Relaxed structures from a DFT study of the Si vacancy on Pd/Si-terminated Fe2P-type Pd2Si(11-21)

They can include metastable forms and reference structures, such as a clean host or a free molecule. Learned potentials proposed many of the starting structures, and made any amorphous part.

A slab (Pd144Si71), relaxed in r2SCAN with the first 84 atoms held:
215
Lattice="12.356 14.5252 0 -9.7175 14.5252 0 0 0 23" pbc="T T F"
Si -1.527 6.855 6.5
Si 5.831 6.855 6.5
Si -2.707 14.117 6.5
Si 4.651 14.117 6.5
Si 12.009 14.117 6.5
Si 3.471 21.38 6.5
Pd 1.24 1.457 6.57
Pd 0.06 8.72 6.57
Pd 7.418 8.72 6.57
Pd -1.12 15.982 6.57
Pd 6.238 15.982 6.57
Pd 5.058 23.245 6.57
Pd 3.045 3.58 7.006
Pd -5.493 10.842 7.006
Pd 1.865 10.842 7.006
Pd 9.223 10.842 7.006
Pd 0.685 18.105 7.006
Pd 8.043 18.105 7.006
Pd -1.606 4.472 7.059
Pd -3.866 6.394 7.059
Pd 3.492 6.394 7.059
Pd -2.786 11.734 7.059
Pd 4.572 11.734 7.059
Pd -5.046 13.657 7.059
Pd 2.312 13.657 7.059
Pd 9.67 13.657 7.059
Pd -3.966 18.997 7.059
Pd 3.392 18.997 7.059
Pd 1.132 20.919 7.059
Pd 2.212 26.259 7.059
Pd 0.713 6.084 7.435
Pd -2.647 8.942 7.435
Pd 4.711 8.942 7.435
Pd -7.824 13.347 7.435
Pd -0.466 13.347 7.435
Pd 6.891 13.347 7.435
Pd -3.826 16.205 7.435
Pd 3.531 16.205 7.435
Pd 10.889 16.205 7.435
Pd -1.646 20.609 7.435
Pd 5.712 20.609 7.435
Pd 2.351 23.468 7.435
Si 0.486 3.455 7.688
Si -5.206 8.296 7.688
Si 2.152 8.296 7.688
Si -0.694 10.717 7.688
Si 6.664 10.717 7.688
Si -6.385 15.559 7.688
Si 0.972 15.559 7.688
Si 8.33 15.559 7.688
Si -1.874 17.98 7.688
Si 5.484 17.98 7.688
Si -0.207 22.822 7.688
Si 4.304 25.243 7.688
Si -3.193 4.896 8.876
Si 4.165 4.896 8.876
Pd -1.606 6.761 8.946
Pd 5.751 6.761 8.946
Si -4.373 12.159 8.876
Si 2.985 12.159 8.876
Si 10.343 12.159 8.876
Pd -2.786 14.024 8.946
Pd 4.572 14.024 8.946
Pd 11.929 14.024 8.946
Si 1.805 19.422 8.876
Pd 3.392 21.286 8.946
Pd 1.379 1.621 9.382
Pd 1.826 4.435 9.435
Pd 0.199 8.884 9.382
Pd 7.557 8.884 9.382
Pd -4.452 9.776 9.435
Pd 2.905 9.776 9.435
Pd -6.712 11.698 9.435
Pd 0.646 11.698 9.435
Pd 8.004 11.698 9.435
Pd -0.981 16.146 9.382
Pd 6.377 16.146 9.382
Pd -5.632 17.038 9.435
Pd 1.726 17.038 9.435
Pd 9.083 17.038 9.435
Pd -0.534 18.961 9.435
Pd 6.824 18.961 9.435
Pd 5.197 23.409 9.382
Pd 0.546 24.301 9.435
Pd 9.16 14.221 9.799
Pd -0.957 4.134 9.883
Pd -4.259 6.971 9.885
Pd 3.097 6.977 9.881
Si -2.322 8.823 9.935
Si 5.024 8.809 9.948
Pd -2.14 11.402 9.895
Pd 5.208 11.409 9.922
Pd -5.473 14.245 9.911
Pd 1.902 14.245 9.877
Si -3.518 16.072 9.935
Si 3.845 16.077 9.949
Pd -3.326 18.67 9.902
Pd 4.038 18.683 9.9
Pd 0.719 21.504 9.874
Si 2.664 23.328 9.946
Pd 2.863 25.942 9.893
Si 0.532 6.369 9.971
Si -8.011 13.632 9.971
Si -0.654 13.627 9.981
Si 6.664 13.595 9.975
Si 11.232 16.097 9.984
Si -1.832 20.882 9.978
Si 5.524 20.877 9.975
Si -6.109 10.109 11.243
Si 1.221 10.128 11.235
Si -1.126 24.611 11.24
Si 2.363 2.828 11.28
Si 0.051 17.387 11.252
Si 7.429 17.358 11.258
Pd 3.973 4.691 11.384
Pd -4.547 11.975 11.374
Pd 2.77 11.973 11.384
Pd 1.628 19.246 11.378
Pd 9.015 19.182 11.372
Pd 0.472 26.442 11.36
Pd -2.602 13.937 11.742
Pd 4.661 13.956 11.741
Pd -3.785 21.197 11.735
Pd 3.534 21.258 11.748
Pd -1.416 6.677 11.778
Pd 1.206 7.768 11.821
Pd -1.067 9.558 11.842
Pd 6.293 9.557 11.849
Pd 11.733 14.21 11.791
Pd 0.007 15.025 11.831
Pd -2.262 16.819 11.829
Pd 5.085 16.849 11.838
Pd -1.173 22.263 11.841
Pd 6.181 22.269 11.818
Pd 3.941 24.099 11.83
Pd 0.067 2.425 11.921
Pd -7.493 14.987 11.852
Pd 7.221 15.002 11.862
Pd 9.717 16.236 11.981
Pd -5.053 16.475 12.043
Pd 1.149 4.959 12.083
Pd -3.832 9.296 12.068
Pd 3.534 9.306 12.052
Pd -7.351 12.172 12.05
Pd -0.064 12.184 12.083
Pd 7.364 12.154 12.077
Pd 2.333 16.571 12.072
Pd -1.197 19.422 12.089
Pd 6.18 19.428 12.085
Pd 1.175 23.779 12.057
Si 9.299 13.885 12.31
Si -3.899 6.836 12.399
Si 3.469 6.817 12.466
Si -5.168 14.049 12.461
Si 2.275 14.102 12.463
Si -3.583 18.855 12.526
Si 1.102 21.342 12.47
Si 2.616 26.164 12.487
Si -1.242 4.366 12.629
Si -2.428 11.607 12.58
Si 4.921 11.61 12.567
Si 3.778 18.89 12.558
Pd -5.936 10.215 13.712
Pd 1.409 10.237 13.678
Pd 7.676 17.446 13.65
Pd 0.239 17.461 13.731
Pd -7.083 17.597 13.68
Pd -0.91 24.743 13.715
Si -0.147 8.309 13.9
Si -1.333 15.598 13.906
Si -2.482 22.879 13.936
Si 4.855 22.885 13.911
Si 10.948 15.002 14.041
Si 6.089 15.668 14.013
Pd 3.412 27.839 14.018
Pd -3.163 5.326 14.101
Pd -2.464 7.985 14.109
Pd 4.9 7.966 14.079
Pd 10.404 12.544 14.149
Pd -3.663 15.196 14.095
Pd 3.725 15.262 14.108
Pd 2.524 22.524 14.132
Pd -4.267 12.42 14.178
Pd 3.119 12.426 14.181
Pd -1.519 13.274 14.25
Pd 5.885 13.325 14.184
Pd -5.278 19.635 14.205
Pd 1.934 19.687 14.185
Pd 4.678 20.544 14.202
Pd -2.652 20.552 14.219
Pd -1.822 2.847 14.317
Pd -0.253 5.937 14.269
Pd 0.641 1.432 14.398
Si 2.027 5.255 14.355
Pd 2.146 7.598 14.431
Si -3.649 10.019 14.448
Si 3.696 9.995 14.437
Pd 6.081 10.526 14.449
Si -6.752 12.403 14.431
Pd 0.975 14.695 14.403
Pd 8.481 14.687 14.394
Pd -6.411 14.757 14.366
Si -4.859 17.215 14.425
Si 2.568 17.307 14.424
Pd -2.496 17.764 14.434
Pd -0.197 21.951 14.411
Pd 7.143 21.959 14.377
Si 1.388 24.605 14.388
Pd 3.742 25.094 14.42
Pd -1.277 10.509 14.452
Si 0.645 12.346 14.493
Si 7.968 12.314 14.544
Pd 4.96 17.79 14.469
Si -0.521 19.592 14.508
Si 6.842 19.558 14.508

A slab (Pd144Si71), relaxed in r2SCAN with the first 84 atoms held:
215
Lattice="12.356 14.5252 0 -9.7175 14.5252 0 0 0 23" pbc="T T F"
Si -1.527 6.855 6.5
Si 5.831 6.855 6.5
Si -2.707 14.117 6.5
Si 4.651 14.117 6.5
Si 12.009 14.117 6.5
Si 3.471 21.38 6.5
Pd 1.24 1.457 6.57
Pd 0.06 8.72 6.57
Pd 7.418 8.72 6.57
Pd -1.12 15.982 6.57
Pd 6.238 15.982 6.57
Pd 5.058 23.245 6.57
Pd 3.045 3.58 7.006
Pd -5.493 10.842 7.006
Pd 1.865 10.842 7.006
Pd 9.223 10.842 7.006
Pd 0.685 18.105 7.006
Pd 8.043 18.105 7.006
Pd -1.606 4.472 7.059
Pd -3.866 6.394 7.059
Pd 3.492 6.394 7.059
Pd -2.786 11.734 7.059
Pd 4.572 11.734 7.059
Pd -5.046 13.657 7.059
Pd 2.312 13.657 7.059
Pd 9.67 13.657 7.059
Pd -3.966 18.997 7.059
Pd 3.392 18.997 7.059
Pd 1.132 20.919 7.059
Pd 2.212 26.259 7.059
Pd 0.713 6.084 7.435
Pd -2.647 8.942 7.435
Pd 4.711 8.942 7.435
Pd -7.824 13.347 7.435
Pd -0.466 13.347 7.435
Pd 6.891 13.347 7.435
Pd -3.826 16.205 7.435
Pd 3.531 16.205 7.435
Pd 10.889 16.205 7.435
Pd -1.646 20.609 7.435
Pd 5.712 20.609 7.435
Pd 2.351 23.468 7.435
Si 0.486 3.455 7.688
Si -5.206 8.296 7.688
Si 2.152 8.296 7.688
Si -0.694 10.717 7.688
Si 6.664 10.717 7.688
Si -6.385 15.559 7.688
Si 0.972 15.559 7.688
Si 8.33 15.559 7.688
Si -1.874 17.98 7.688
Si 5.484 17.98 7.688
Si -0.207 22.822 7.688
Si 4.304 25.243 7.688
Si -3.193 4.896 8.876
Si 4.165 4.896 8.876
Pd -1.606 6.761 8.946
Pd 5.751 6.761 8.946
Si -4.373 12.159 8.876
Si 2.985 12.159 8.876
Si 10.343 12.159 8.876
Pd -2.786 14.024 8.946
Pd 4.572 14.024 8.946
Pd 11.929 14.024 8.946
Si 1.805 19.422 8.876
Pd 3.392 21.286 8.946
Pd 1.379 1.621 9.382
Pd 1.826 4.435 9.435
Pd 0.199 8.884 9.382
Pd 7.557 8.884 9.382
Pd -4.452 9.776 9.435
Pd 2.905 9.776 9.435
Pd -6.712 11.698 9.435
Pd 0.646 11.698 9.435
Pd 8.004 11.698 9.435
Pd -0.981 16.146 9.382
Pd 6.377 16.146 9.382
Pd -5.632 17.038 9.435
Pd 1.726 17.038 9.435
Pd 9.083 17.038 9.435
Pd -0.534 18.961 9.435
Pd 6.824 18.961 9.435
Pd 5.197 23.409 9.382
Pd 0.546 24.301 9.435
Pd -0.972 4.062 9.821
Pd -4.265 6.982 9.877
Pd 3.014 6.989 9.853
Pd -2.145 11.394 9.887
Pd 5.209 11.409 9.884
Pd -5.451 14.245 9.868
Pd 1.909 14.238 9.889
Pd 9.262 14.235 9.899
Pd -3.346 18.711 9.923
Pd 4.04 18.651 9.883
Si -1.828 20.901 9.94
Pd 0.726 21.509 9.908
Pd 2.86 25.921 9.899
Si 0.56 6.408 9.999
Si -2.324 8.811 9.962
Si 4.996 8.777 10.007
Si -8.007 13.628 9.976
Si -0.643 13.641 9.958
Si 6.706 13.63 9.965
Si 11.179 16.026 9.958
Si -3.525 16.063 9.959
Si 3.833 16.063 9.963
Si 5.532 20.902 9.977
Si 2.656 23.327 9.953
Si 2.407 2.852 11.248
Si -6.13 10.118 11.245
Si 8.593 10.103 11.242
Si 0.066 17.381 11.244
Si 7.388 17.37 11.236
Si 1.232 10.026 11.269
Pd 3.913 4.735 11.403
Pd 2.784 11.935 11.389
Pd 10.163 11.947 11.383
Pd -4.566 11.981 11.373
Pd 1.64 19.237 11.373
Pd 8.931 19.239 11.382
Pd -1.347 6.533 11.739
Pd -2.649 13.976 11.748
Pd 4.654 14.012 11.729
Pd 3.596 21.197 11.737
Pd 2.378 28.433 11.734
Pd 5.563 6.92 11.784
Pd -1.061 9.532 11.841
Pd 6.291 9.652 11.842
Pd -7.345 14.986 11.838
Pd -0.012 15.033 11.827
Pd 7.324 15.009 11.843
Pd -2.25 16.865 11.814
Pd -1.269 22.255 11.828
Pd 6.208 22.285 11.848
Pd 3.926 24.073 11.843
Pd 0.121 2.201 11.856
Pd 5.103 16.841 11.855
Pd 0.971 4.884 11.964
Pd 1.172 7.681 11.996
Pd -0.092 12.226 12.029
Pd 9.662 16.512 12.046
Pd 3.517 9.148 12.108
Pd -3.823 9.296 12.063
Pd -7.38 12.168 12.081
Pd 7.373 12.218 12.064
Pd -5.026 16.525 12.064
Pd 2.325 16.544 12.082
Pd -1.147 19.463 12.051
Pd 6.124 19.459 12.056
Pd 1.128 23.761 12.065
Si -1.298 4.115 12.337
Si -3.55 19.011 12.41
Si -3.838 6.864 12.459
Si -2.413 11.592 12.484
Si 4.966 11.692 12.495
Si 9.591 14.025 12.504
Si -5.108 14.068 12.502
Si 2.233 14.053 12.492
Si 3.781 18.884 12.525
Si 1.05 21.304 12.492
Si 2.604 26.117 12.525
Si 3.225 6.644 12.899
Pd 1.347 10.431 13.613
Pd 2.502 2.971 13.65
Pd -5.965 10.287 13.706
Pd 8.702 10.313 13.706
Pd 0.164 17.579 13.718
Pd 7.543 17.605 13.699
Si 7.129 8.462 13.922
Si -1.384 15.714 13.905
Si 4.867 22.931 13.94
Si -0.45 6.074 14.012
Pd -2.241 7.865 13.951
Si -8.704 15.679 13.993
Si 5.995 15.712 13.959
Pd -3.673 15.178 14.137
Pd 3.701 15.182 14.125
Pd 11.072 15.184 14.081
Pd -5.119 19.518 14.142
Pd -2.569 20.641 14.091
Pd 2.553 22.419 14.081
Pd -2.761 5.044 14.157
Pd -4.11 12.348 14.162
Pd 3.259 12.373 14.21
Pd -8.776 13.317 14.214
Pd -1.424 13.387 14.213
Pd 5.96 13.356 14.166
Pd 2.099 19.592 14.185
Pd 4.843 20.597 14.231
Pd 0.906 26.84 14.189
Pd 4.873 7.925 14.304
Si 7.081 19.855 14.312
Pd -0.351 3.411 14.384
Pd -5.093 7.716 14.422
Pd -1.438 10.646 14.382
Pd 5.874 10.578 14.427
Si -6.58 12.488 14.417
Si 0.78 12.572 14.363
Si 8.169 12.553 14.398
Pd 0.94 14.961 14.428
Pd 8.301 14.969 14.441
Pd -2.686 17.835 14.359
Pd 4.705 17.81 14.447
Si -0.371 19.82 14.381
Pd -0.226 22.226 14.403
Pd 3.583 25.043 14.436
Pd 1.748 5.461 14.471
Si -3.662 9.853 14.457
Si 3.575 9.967 14.487
Pd -6.414 14.885 14.461
Si -4.999 17.127 14.508
Si 2.408 17.147 14.514
Si 9.752 17.103 14.518
Si 1.259 24.398 14.473
Pd 2.144 8.067 14.602

A slab (Pd144Si71), relaxed in r2SCAN with the first 84 atoms held:
215
Lattice="12.356 14.5252 0 -9.7175 14.5252 0 0 0 23" pbc="T T F"
Si -1.527 6.855 6.5
Si 5.831 6.855 6.5
Si -2.707 14.117 6.5
Si 4.651 14.117 6.5
Si 12.009 14.117 6.5
Si 3.471 21.38 6.5
Pd 1.24 1.457 6.57
Pd 0.06 8.72 6.57
Pd 7.418 8.72 6.57
Pd -1.12 15.982 6.57
Pd 6.238 15.982 6.57
Pd 5.058 23.245 6.57
Pd 3.045 3.58 7.006
Pd -5.493 10.842 7.006
Pd 1.865 10.842 7.006
Pd 9.223 10.842 7.006
Pd 0.685 18.105 7.006
Pd 8.043 18.105 7.006
Pd -1.606 4.472 7.059
Pd -3.866 6.394 7.059
Pd 3.492 6.394 7.059
Pd -2.786 11.734 7.059
Pd 4.572 11.734 7.059
Pd -5.046 13.657 7.059
Pd 2.312 13.657 7.059
Pd 9.67 13.657 7.059
Pd -3.966 18.997 7.059
Pd 3.392 18.997 7.059
Pd 1.132 20.919 7.059
Pd 2.212 26.259 7.059
Pd 0.713 6.084 7.435
Pd -2.647 8.942 7.435
Pd 4.711 8.942 7.435
Pd -7.824 13.347 7.435
Pd -0.466 13.347 7.435
Pd 6.891 13.347 7.435
Pd -3.826 16.205 7.435
Pd 3.531 16.205 7.435
Pd 10.889 16.205 7.435
Pd -1.646 20.609 7.435
Pd 5.712 20.609 7.435
Pd 2.351 23.468 7.435
Si 0.486 3.455 7.688
Si -5.206 8.296 7.688
Si 2.152 8.296 7.688
Si -0.694 10.717 7.688
Si 6.664 10.717 7.688
Si -6.385 15.559 7.688
Si 0.972 15.559 7.688
Si 8.33 15.559 7.688
Si -1.874 17.98 7.688
Si 5.484 17.98 7.688
Si -0.207 22.822 7.688
Si 4.304 25.243 7.688
Si -3.193 4.896 8.876
Si 4.165 4.896 8.876
Pd -1.606 6.761 8.946
Pd 5.751 6.761 8.946
Si -4.373 12.159 8.876
Si 2.985 12.159 8.876
Si 10.343 12.159 8.876
Pd -2.786 14.024 8.946
Pd 4.572 14.024 8.946
Pd 11.929 14.024 8.946
Si 1.805 19.422 8.876
Pd 3.392 21.286 8.946
Pd 1.379 1.621 9.382
Pd 1.826 4.435 9.435
Pd 0.199 8.884 9.382
Pd 7.557 8.884 9.382
Pd -4.452 9.776 9.435
Pd 2.905 9.776 9.435
Pd -6.712 11.698 9.435
Pd 0.646 11.698 9.435
Pd 8.004 11.698 9.435
Pd -0.981 16.146 9.382
Pd 6.377 16.146 9.382
Pd -5.632 17.038 9.435
Pd 1.726 17.038 9.435
Pd 9.083 17.038 9.435
Pd -0.534 18.961 9.435
Pd 6.824 18.961 9.435
Pd 5.197 23.409 9.382
Pd 0.546 24.301 9.435
Pd -5.548 14.218 9.815
Pd -0.964 4.162 9.891
Pd -4.294 6.977 9.873
Pd 3.115 6.961 9.918
Si 5.029 8.816 9.927
Pd -2.141 11.429 9.887
Pd 5.218 11.409 9.907
Pd 1.885 14.243 9.884
Pd 9.254 14.243 9.872
Si 3.855 16.083 9.934
Pd -3.304 18.616 9.852
Pd 4.033 18.675 9.903
Pd 0.726 21.499 9.878
Si 2.662 23.334 9.947
Pd 2.847 25.946 9.921
Si 0.527 6.359 9.966
Si -2.331 8.806 9.963
Si -8.046 13.6 9.97
Si -0.649 13.64 9.966
Si 6.7 13.619 9.982
Si -3.479 16.102 9.996
Si 11.202 16.072 9.962
Si -1.855 20.858 10.01
Si 5.524 20.88 9.976
Si -6.122 10.082 11.237
Si 1.244 10.115 11.245
Si 8.579 10.112 11.244
Si -7.292 17.363 11.241
Si 7.422 17.382 11.247
Si -0.015 17.349 11.271
Pd -4.529 11.907 11.377
Pd 2.813 11.973 11.368
Pd 10.134 11.966 11.383
Pd -5.684 19.152 11.402
Pd 1.605 19.205 11.384
Pd 8.994 19.241 11.381
Pd -1.568 6.838 11.75
Pd 4.738 13.951 11.741
Pd -3.034 14.229 11.743
Pd 3.535 21.22 11.736
Pd 2.238 28.552 11.737
Pd 0.088 2.357 11.842
Pd 1.145 7.752 11.814
Pd 6.277 9.53 11.832
Pd -1.065 9.644 11.839
Pd -0.106 14.992 11.837
Pd 7.359 15.012 11.832
Pd 5.123 16.835 11.833
Pd -3.736 21.07 11.791
Pd -1.165 22.276 11.828
Pd 6.157 22.262 11.848
Pd 3.926 24.099 11.841
Pd -7.51 15.005 11.855
Pd -3.827 9.201 12.046
Pd -5.024 16.283 11.966
Pd 2.363 16.462 12.012
Pd -2.304 16.891 11.991
Pd 1.169 4.937 12.061
Pd 3.504 9.286 12.063
Pd -7.349 12.164 12.064
Pd 0.031 12.21 12.064
Pd 7.311 12.159 12.091
Pd 9.694 16.544 12.067
Pd -1.265 19.443 12.117
Pd 6.172 19.435 12.09
Pd 1.165 23.813 12.056
Si -5.42 13.907 12.339
Si 3.457 6.813 12.406
Si 2.207 14.053 12.445
Si 1.111 21.338 12.446
Si -1.218 4.415 12.536
Si -3.944 6.794 12.499
Si -2.349 11.785 12.472
Si 9.601 14.086 12.473
Si 3.767 18.877 12.541
Si 2.57 26.167 12.542
Si 4.934 11.602 12.561
Si -3.692 18.723 12.913
Pd -7.165 17.464 13.631
Pd 0.356 17.487 13.626
Pd -5.895 10.23 13.703
Pd 1.404 10.241 13.716
Pd 7.61 17.466 13.718
Pd -0.931 24.719 13.711
Si -0.176 8.412 13.899
Si 6.047 15.598 13.916
Si -2.496 22.848 13.901
Si 4.866 22.89 13.942
Pd -1.595 13.538 13.957
Si -3.636 15.027 14.025
Si -8.682 15.666 14.006
Pd 4.181 5.312 14.14
Pd 4.889 7.986 14.074
Pd 3.732 15.22 14.099
Pd 11.049 15.26 14.145
Pd 2.529 22.516 14.1
Pd -3.075 5.182 14.191
Pd -0.344 6.063 14.163
Pd -2.495 8.049 14.181
Pd 3.112 12.414 14.169
Pd 10.448 12.433 14.185
Pd -4.293 12.576 14.158
Pd -8.857 13.318 14.151
Pd 5.835 13.266 14.237
Pd 1.963 19.694 14.203
Pd 4.669 20.551 14.206
Si -3.599 10.14 14.327
Pd -2.681 20.552 14.33
Pd 2.131 7.463 14.361
Si 3.7 10.01 14.43
Pd 6.084 10.505 14.433
Pd -1.269 10.689 14.407
Si 0.591 12.444 14.444
Pd -6.292 14.685 14.394
Pd 8.316 14.677 14.418
Pd 1.037 14.751 14.355
Si 2.569 17.27 14.382
Si 9.902 17.313 14.419
Pd 4.918 17.778 14.44
Pd -0.195 21.949 14.394
Pd 7.136 21.951 14.429
Si 1.376 24.57 14.41
Pd 3.751 25.062 14.443
Pd -0.11 3.298 14.472
Si 1.803 5.066 14.499
Si -6.747 12.325 14.527
Si 7.992 12.318 14.505
Pd -4.615 17.084 14.504
Si -0.461 19.6 14.489
Si 6.818 19.592 14.517
Pd -2.106 17.88 14.605

A slab (Pd144Si71), relaxed in r2SCAN with the first 84 atoms held:
215
Lattice="12.356 14.5252 0 -9.7175 14.5252 0 0 0 23" pbc="T T F"
Si -1.527 6.855 6.5
Si 5.831 6.855 6.5
Si -2.707 14.117 6.5
Si 4.651 14.117 6.5
Si 12.009 14.117 6.5
Si 3.471 21.38 6.5
Pd 1.24 1.457 6.57
Pd 0.06 8.72 6.57
Pd 7.418 8.72 6.57
Pd -1.12 15.982 6.57
Pd 6.238 15.982 6.57
Pd 5.058 23.245 6.57
Pd 3.045 3.58 7.006
Pd -5.493 10.842 7.006
Pd 1.865 10.842 7.006
Pd 9.223 10.842 7.006
Pd 0.685 18.105 7.006
Pd 8.043 18.105 7.006
Pd -1.606 4.472 7.059
Pd -3.866 6.394 7.059
Pd 3.492 6.394 7.059
Pd -2.786 11.734 7.059
Pd 4.572 11.734 7.059
Pd -5.046 13.657 7.059
Pd 2.312 13.657 7.059
Pd 9.67 13.657 7.059
Pd -3.966 18.997 7.059
Pd 3.392 18.997 7.059
Pd 1.132 20.919 7.059
Pd 2.212 26.259 7.059
Pd 0.713 6.084 7.435
Pd -2.647 8.942 7.435
Pd 4.711 8.942 7.435
Pd -7.824 13.347 7.435
Pd -0.466 13.347 7.435
Pd 6.891 13.347 7.435
Pd -3.826 16.205 7.435
Pd 3.531 16.205 7.435
Pd 10.889 16.205 7.435
Pd -1.646 20.609 7.435
Pd 5.712 20.609 7.435
Pd 2.351 23.468 7.435
Si 0.486 3.455 7.688
Si -5.206 8.296 7.688
Si 2.152 8.296 7.688
Si -0.694 10.717 7.688
Si 6.664 10.717 7.688
Si -6.385 15.559 7.688
Si 0.972 15.559 7.688
Si 8.33 15.559 7.688
Si -1.874 17.98 7.688
Si 5.484 17.98 7.688
Si -0.207 22.822 7.688
Si 4.304 25.243 7.688
Si -3.193 4.896 8.876
Si 4.165 4.896 8.876
Pd -1.606 6.761 8.946
Pd 5.751 6.761 8.946
Si -4.373 12.159 8.876
Si 2.985 12.159 8.876
Si 10.343 12.159 8.876
Pd -2.786 14.024 8.946
Pd 4.572 14.024 8.946
Pd 11.929 14.024 8.946
Si 1.805 19.422 8.876
Pd 3.392 21.286 8.946
Pd 1.379 1.621 9.382
Pd 1.826 4.435 9.435
Pd 0.199 8.884 9.382
Pd 7.557 8.884 9.382
Pd -4.452 9.776 9.435
Pd 2.905 9.776 9.435
Pd -6.712 11.698 9.435
Pd 0.646 11.698 9.435
Pd 8.004 11.698 9.435
Pd -0.981 16.146 9.382
Pd 6.377 16.146 9.382
Pd -5.632 17.038 9.435
Pd 1.726 17.038 9.435
Pd 9.083 17.038 9.435
Pd -0.534 18.961 9.435
Pd 6.824 18.961 9.435
Pd 5.197 23.409 9.382
Pd 0.546 24.301 9.435
Pd -0.965 4.164 9.849
Pd -3.311 18.605 9.766
Pd 4.062 18.668 9.827
Si 0.52 6.349 9.944
Pd -4.29 6.979 9.902
Pd 3.044 6.974 9.876
Si 5.021 8.826 9.941
Pd -2.15 11.429 9.858
Pd 5.206 11.449 9.855
Si -8.015 13.624 9.948
Si -0.648 13.631 9.925
Si 6.718 13.644 9.933
Pd -5.495 14.236 9.86
Pd 1.891 14.247 9.879
Pd 9.261 14.237 9.915
Si -1.796 20.907 9.915
Si 5.539 20.905 9.924
Pd 0.716 21.502 9.941
Pd 2.852 25.937 9.855
Si -2.355 8.797 9.963
Si -3.534 16.047 10.041
Si 3.819 16.053 9.979
Si 11.184 16.053 9.963
Si 2.635 23.304 9.982
Si -6.106 10.114 11.238
Si 7.441 17.375 11.249
Si -1.085 24.615 11.25
Si 1.254 10.109 11.252
Si -7.224 17.383 11.292
Si 0.089 17.379 11.274
Pd 1.716 19.189 11.3
Pd -4.534 11.976 11.38
Pd 2.822 11.963 11.368
Pd -5.609 19.237 11.387
Pd 9.024 19.215 11.377
Pd 0.477 26.459 11.387
Pd -1.74 6.958 11.749
Pd 0.1 2.418 11.773
Pd 5.594 7.053 11.782
Pd 1.039 7.744 11.808
Pd -1.095 9.694 11.793
Pd 6.284 9.743 11.772
Pd -2.858 14.223 11.771
Pd 4.476 14.193 11.781
Pd 11.862 14.158 11.779
Pd -7.475 15 11.816
Pd -0.1 14.986 11.801
Pd 7.25 15.018 11.825
Pd 5.104 16.945 11.798
Pd 3.264 21.456 11.784
Pd -1.331 22.247 11.818
Pd 6.06 22.263 11.824
Pd 3.911 24.194 11.802
Pd -2.264 17.011 11.915
Pd -5.052 16.345 12.05
Pd 1.318 4.968 12.13
Pd -3.896 9.192 12.108
Pd 3.475 9.217 12.145
Pd -7.318 12.224 12.068
Pd 0.06 12.22 12.081
Pd 7.433 12.269 12.058
Pd 2.3 16.414 12.109
Pd 9.651 16.458 12.119
Pd -0.904 19.531 12.15
Pd 6.272 19.5 12.069
Pd 1.106 23.63 12.117
Si -3.306 19.22 12.168
Si -1.17 4.451 12.404
Si -2.394 11.742 12.448
Si 4.979 11.775 12.435
Si 3.846 19.008 12.4
Si 3.249 6.818 12.451
Si 2.624 26.233 12.452
Si -4.098 6.708 12.573
Si -5.229 13.999 12.575
Si 2.08 13.952 12.588
Si 9.45 13.971 12.561
Si 0.884 21.122 12.681
Pd 2.349 2.773 13.698
Pd -6.176 10.204 13.688
Pd 1.171 10.182 13.731
Pd 8.52 10.281 13.707
Pd -0.002 17.419 13.676
Pd 7.335 17.49 13.718
Si 0.766 0.989 13.786
Si -0.43 8.353 13.809
Si 6.932 8.424 13.783
Si -1.575 15.571 13.786
Si 5.751 15.593 13.834
Si 4.597 22.851 13.836
Pd -4.069 18.027 14.024
Pd 2.099 19.371 14.039
Pd -2.595 20.582 14.043
Pd -0.506 5.994 14.11
Pd 4.686 20.484 14.136
Pd -3.038 4.872 14.213
Pd 3.483 5.203 14.164
Pd 3.15 12.127 14.188
Pd -4.226 12.189 14.208
Pd -1.549 13.225 14.159
Pd 5.831 13.215 14.159
Pd 0.809 26.662 14.218
Pd 3.417 27.708 14.19
Pd -2.696 7.763 14.269
Pd 5.547 10.392 14.342
Pd 3.501 14.977 14.287
Pd 10.854 14.997 14.26
Pd -3.817 15.114 14.253
Pd 2.369 22.247 14.31
Pd -0.482 3.118 14.381
Pd 1.904 7.531 14.411
Pd -1.72 10.439 14.377
Si 8.114 12.532 14.437
Pd -6.567 14.691 14.416
Pd 4.43 17.667 14.359
Pd -0.395 22.273 14.392
Pd 3.313 24.933 14.393
Pd 4.784 7.639 14.456
Si -6.703 12.373 14.477
Si 0.706 12.449 14.455
Pd 0.726 14.853 14.459
Pd 8.077 14.916 14.465
Si 6.937 19.766 14.451
Pd 6.91 22.166 14.474
Si 1.04 24.256 14.548
Si 3.337 9.615 14.611
Si -3.977 9.756 14.559
Si 2.162 16.968 14.581
Si 9.548 16.986 14.566
Si 1.305 4.741 14.74
Si -4.332 19.946 15.404
